Relaxed structures: Fm-3m HoTe(100) on Pm-3m BaZrO3(100)

5 cells of HoTe(100) on 5 of BaZrO3(100), with [03-1] along [012]; the film is strained by −2.6% and −2.6% in the plane and +0.5% along its normal. The learned potential PET-MAD placed the film on the substrate, for up to three pairs of terminations. DFT then relaxed up to 6 Å on each side of the interface, with the rest of the substrate held and the rest of the film rigid, and the same atoms of each slab alone.

The interface (25 Ba, 20 Ho, 75 O, 20 Te and 25 Zr atoms), relaxed in r2SCAN+rVV10:
165
Lattice="4.1947 8.3894 0 -8.3894 4.1947 0 0 0 46.08" pbc="T T F"
O -2.106 2.092 6.979
O -6.301 6.287 6.979
O -2.106 6.287 6.979
O 2.089 6.287 6.979
O -2.106 10.481 6.979
Ba -8.383 4.197 7.129
Ba -4.188 4.197 7.129
Ba 0.007 4.197 7.129
Ba -4.188 8.392 7.129
Ba 0.007 8.392 7.129
Zr -2.097 2.097 9.021
O -0.001 2.091 9.046
O -6.294 4.192 9.046
O -2.1 4.192 9.046
O 2.095 4.192 9.046
Zr -6.291 6.291 9.021
O -4.196 6.285 9.046
Zr -2.097 6.291 9.021
O -0.001 6.285 9.046
Zr 2.098 6.291 9.021
O -2.1 8.387 9.046
O 2.095 8.387 9.046
O -4.196 10.48 9.046
Zr -2.097 10.486 9.021
O -0.001 10.48 9.046
Ba 0 -0.001 11.194
O -2.098 2.096 11.171
Ba -4.195 4.194 11.194
Ba 0 4.194 11.194
O -6.293 6.29 11.171
O -2.098 6.29 11.171
O 2.097 6.29 11.171
Ba -4.194 8.389 11.194
Ba 0 8.389 11.194
O -2.098 10.485 11.171
O -4.195 2.097 13.261
Zr -2.097 2.097 13.261
O 0 2.097 13.261
O -6.292 4.195 13.261
O -2.097 4.195 13.261
O 2.097 4.195 13.261
Zr -6.292 6.292 13.261
O -4.195 6.292 13.261
Zr -2.097 6.292 13.261
O 0 6.292 13.261
Zr 2.097 6.292 13.261
O -2.097 8.389 13.261
O 2.097 8.389 13.261
O -4.195 10.487 13.261
Zr -2.097 10.487 13.261
Ba 0 0 15.358
O -2.097 2.097 15.358
Ba -4.195 4.195 15.358
Ba 0 4.195 15.358
O -6.292 6.292 15.358
O -2.097 6.292 15.358
O 2.097 6.292 15.358
Ba -4.195 8.389 15.358
Ba 0 8.389 15.358
O -2.097 10.487 15.358
O -4.195 2.097 17.455
Zr -2.097 2.097 17.455
O 0 2.097 17.455
O -6.292 4.195 17.455
O -2.097 4.195 17.455
O 2.097 4.195 17.455
Zr -6.292 6.292 17.455
O -4.195 6.292 17.455
Zr -2.097 6.292 17.455
O 0 6.292 17.455
Zr 2.097 6.292 17.455
O -2.097 8.389 17.455
O 2.097 8.389 17.455
O -4.195 10.487 17.455
Zr -2.097 10.487 17.455
Ba 0 0 19.553
O -2.097 2.097 19.553
Ba -4.195 4.195 19.553
Ba 0 4.195 19.553
O -6.292 6.292 19.553
O -2.097 6.292 19.553
O 2.097 6.292 19.553
Ba -4.195 8.389 19.553
Ba 0 8.389 19.553
O -2.097 10.487 19.553
O -4.194 2.107 21.641
Zr -2.088 2.09 21.633
O -6.296 4.196 21.565
O -2.106 4.197 21.634
Zr -6.271 6.271 21.642
O -4.201 6.294 21.556
Zr -2.112 6.295 21.64
O -0.023 6.292 21.649
Zr 2.088 6.284 21.637
O 2.108 8.386 21.623
O -4.196 10.467 21.636
Zr -2.104 10.5 21.642
O 0.019 2.094 21.688
O -6.298 8.362 21.671
O -2.098 8.402 21.685
O -2.113 2.12 23.727
Ba -4.137 4.122 23.723
O 2.078 6.258 23.694
Ba -0.008 4.186 23.794
O -2.339 6.275 23.765
Ba -4.212 8.412 23.772
Ba -0.01 8.4 23.775
Ba 4.173 8.397 23.776
O -2.093 10.707 23.776
O -6.073 6.072 23.867
O -0.02 6.293 25.536
O 2.073 8.383 25.518
O -4.228 10.494 25.54
O 0.017 2.109 25.64
O -6.274 8.357 25.607
O -2.1 8.417 25.616
Zr -2.141 2.082 25.746
O -2.103 4.181 25.665
Zr 2.106 6.321 25.706
O -0.03 10.494 25.668
Zr -2.051 6.264 25.766
Zr -2.137 10.439 25.79
Zr -6.354 6.34 25.859
O -6.538 4.177 26.506
O -4.096 6.349 26.543
Te -4.102 3.537 28.693
Ho -7.033 4.112 28.684
Te -0.85 6.176 28.7
Te 2.492 8.723 28.689
Te -3.411 9.541 28.698
Ho -3.874 6.534 28.754
Te -6.806 7.148 28.77
Ho -0.441 9.082 29.416
Ho -1.278 3.261 29.495
Ho 2.043 5.827 29.515
Ho -4.241 3.625 31.727
Ho 2.432 8.729 31.75
Ho -3.364 9.551 31.738
Ho -0.863 6.2 31.758
Ho -6.796 7.075 31.801
Te -7.181 4.113 32.027
Te -3.836 6.59 32.075
Te -0.487 9.114 32.427
Te -1.329 3.265 32.475
Te 2.091 5.795 32.472
Te -4.242 3.675 34.991
Te -0.887 6.191 34.991
Te -6.759 7.03 34.991
Te 2.469 8.708 34.991
Te -3.403 9.547 34.991
Ho -1.304 3.253 35.812
Ho -7.177 4.092 35.812
Ho 2.052 5.77 35.812
Ho -3.821 6.609 35.812
Ho -0.465 9.126 35.812
Ho -4.242 3.675 38.055
Ho -0.886 6.192 38.055
Ho -6.759 7.031 38.055
Ho 2.47 8.709 38.055
Ho -3.403 9.548 38.055
Te -1.305 3.257 38.924
Te -7.177 4.096 38.924
Te 2.051 5.774 38.924
Te -3.822 6.613 38.924
Te -0.466 9.13 38.924

The strained slab of Fm-3m HoTe(100) alone (20 Ho and 20 Te atoms), relaxed in r2SCAN+rVV10:
40
Lattice="4.1947 8.3894 0 -8.3894 4.1947 0 0 0 24" pbc="T T F"
Te -4.261 3.646 6.872
Te -0.905 6.164 6.872
Te -6.777 7.003 6.872
Te 2.451 8.681 6.872
Te -3.422 9.52 6.873
Ho -1.325 3.228 7.644
Ho -7.197 4.068 7.644
Ho 2.031 5.745 7.644
Ho -3.841 6.583 7.644
Ho -0.485 9.1 7.644
Ho -4.26 3.648 9.967
Ho -0.905 6.164 9.967
Ho -6.778 7.003 9.967
Ho 2.451 8.681 9.967
Ho -3.422 9.52 9.968
Te -1.324 3.228 10.657
Te -7.197 4.067 10.658
Te 2.031 5.745 10.657
Te -3.841 6.584 10.658
Te -0.485 9.101 10.657
Te -4.262 3.651 13.283
Te -0.907 6.168 13.283
Te -6.779 7.007 13.283
Te 2.449 8.684 13.283
Te -3.423 9.523 13.283
Ho -1.324 3.23 14.104
Ho -7.197 4.069 14.104
Ho 2.032 5.746 14.104
Ho -3.841 6.585 14.104
Ho -0.485 9.102 14.104
Ho -4.262 3.651 16.347
Ho -0.906 6.168 16.347
Ho -6.779 7.007 16.347
Ho 2.45 8.685 16.347
Ho -3.423 9.524 16.347
Te -1.325 3.234 17.216
Te -7.197 4.072 17.216
Te 2.031 5.75 17.216
Te -3.842 6.589 17.216
Te -0.486 9.106 17.216

The interface (25 Ba, 20 Ho, 75 O, 20 Te and 25 Zr atoms), relaxed in r2SCAN+rVV10:
165
Lattice="4.1947 8.3894 0 -8.3894 4.1947 0 0 0 46.08" pbc="T T F"
O 0.002 2.095 6.837
O -6.289 4.192 6.838
O -2.094 4.192 6.838
O -4.192 6.289 6.837
O 0.002 6.289 6.837
O -6.289 8.387 6.838
O -2.094 8.387 6.838
O 2.101 8.387 6.838
O -4.192 10.484 6.837
O 0.002 10.484 6.837
Zr -2.099 2.093 6.865
Zr -6.294 6.288 6.865
Zr -2.099 6.288 6.865
Zr 2.096 6.288 6.865
Zr -2.099 10.483 6.865
O -2.095 2.096 8.848
Ba -4.197 4.192 8.772
Ba -0.002 4.192 8.772
O -6.29 6.29 8.848
O -2.095 6.29 8.848
O 2.1 6.291 8.848
Ba -4.197 8.387 8.772
Ba -0.002 8.387 8.772
Ba 4.193 8.387 8.772
O -2.095 10.485 8.848
Zr -2.1 2.096 10.968
O 0.001 2.095 10.959
O -6.289 4.194 10.96
O -2.094 4.194 10.96
Zr -6.294 6.291 10.968
O -4.193 6.289 10.959
Zr -2.1 6.291 10.968
O 0.001 6.289 10.959
Zr 2.095 6.291 10.968
O -6.289 8.388 10.96
O -2.094 8.388 10.96
O 2.1 8.388 10.96
O -4.193 10.484 10.959
Zr -2.1 10.486 10.968
O 0.001 10.484 10.959
Ba 0 0 13.043
O -2.097 2.097 13.043
Ba -4.195 4.195 13.043
Ba 0 4.195 13.043
O -6.292 6.292 13.043
O -2.097 6.292 13.043
O 2.097 6.292 13.043
Ba -4.195 8.389 13.043
Ba 0 8.389 13.043
O -2.097 10.487 13.043
O -4.195 2.097 15.14
Zr -2.097 2.097 15.14
O 0 2.097 15.14
O -6.292 4.195 15.14
O -2.097 4.195 15.14
O 2.097 4.195 15.14
Zr -6.292 6.292 15.14
O -4.195 6.292 15.14
Zr -2.097 6.292 15.14
O 0 6.292 15.14
Zr 2.097 6.292 15.14
O -2.097 8.389 15.14
O 2.097 8.389 15.14
O -4.195 10.487 15.14
Zr -2.097 10.487 15.14
Ba 0 0 17.238
O -2.097 2.097 17.238
Ba -4.195 4.195 17.238
Ba 0 4.195 17.238
O -6.292 6.292 17.238
O -2.097 6.292 17.238
O 2.097 6.292 17.238
Ba -4.195 8.389 17.238
Ba 0 8.389 17.238
O -2.097 10.487 17.238
O -4.195 2.097 19.335
Zr -2.097 2.097 19.335
O 0 2.097 19.335
O -6.292 4.195 19.335
O -2.097 4.195 19.335
O 2.097 4.195 19.335
Zr -6.292 6.292 19.335
O -4.195 6.292 19.335
Zr -2.097 6.292 19.335
O 0 6.292 19.335
Zr 2.097 6.292 19.335
O -2.097 8.389 19.335
O 2.097 8.389 19.335
O -4.195 10.487 19.335
Zr -2.097 10.487 19.335
O -2.065 2.031 21.41
Ba -8.358 4.231 21.406
Ba -4.195 4.195 21.425
Ba -0.032 4.159 21.406
O -2.034 6.327 21.409
O -6.325 6.356 21.41
Ba -4.16 8.358 21.406
Ba -0.035 8.421 21.406
O -2.159 10.45 21.41
O 2.097 6.292 21.517
O -6.317 4.189 23.414
O -2.071 4.199 23.414
O -4.199 6.319 23.419
O 0.005 10.458 23.422
O 0 2.095 23.517
Zr 2.097 6.292 23.546
O -2.097 8.389 23.521
Zr -2.101 2.094 23.568
Zr -6.288 6.295 23.567
Zr -2.095 6.287 23.564
Zr -2.099 10.492 23.565
O 2.08 4.225 23.724
O 0.031 6.309 23.72
O 2.114 8.357 23.728
O -4.225 10.469 23.719
Ba -0.112 4.146 25.542
Ba -8.276 4.246 25.542
Ba -4.195 4.195 25.499
Ba -4.138 8.285 25.538
Ba -0.056 8.495 25.539
O -2.117 2.285 25.559
O -6.27 6.102 25.557
O -2.274 6.266 25.557
O -1.923 10.509 25.558
O 2.097 6.283 26.138
Ho 2.096 6.281 28.166
Te -0.855 6.685 28.844
Te -6.701 7.523 28.845
Te 2.503 9.23 28.845
Te -3.343 10.066 28.847
Te -4.197 4.18 28.943
Ho -1.273 3.73 29.672
Ho -7.119 4.632 29.672
Ho -3.746 7.103 29.672
Ho -0.452 9.647 29.672
Ho -1.668 0.876 31.937
Ho -0.893 6.709 31.937
Ho -6.725 7.484 31.937
Ho -3.306 10.04 31.938
Ho -4.196 4.18 31.985
Te 2.096 6.277 32.508
Te -1.251 3.795 32.664
Te -7.142 4.565 32.664
Te -3.811 7.125 32.665
Te -0.387 9.624 32.665
Te -4.196 4.179 35.222
Te -0.84 6.696 35.222
Te -6.713 7.535 35.222
Te 2.515 9.213 35.222
Te -3.357 10.052 35.222
Ho -1.258 3.758 36.043
Ho -7.13 4.597 36.043
Ho 2.098 6.275 36.043
Ho -3.775 7.114 36.043
Ho -0.419 9.63 36.043
Ho -4.196 4.18 38.286
Ho -0.84 6.697 38.286
Ho -6.713 7.535 38.286
Ho 2.516 9.213 38.286
Ho -3.357 10.052 38.286
Te -1.259 3.762 39.155
Te -7.131 4.601 39.155
Te 2.097 6.279 39.155
Te -3.775 7.118 39.155
Te -0.42 9.634 39.155
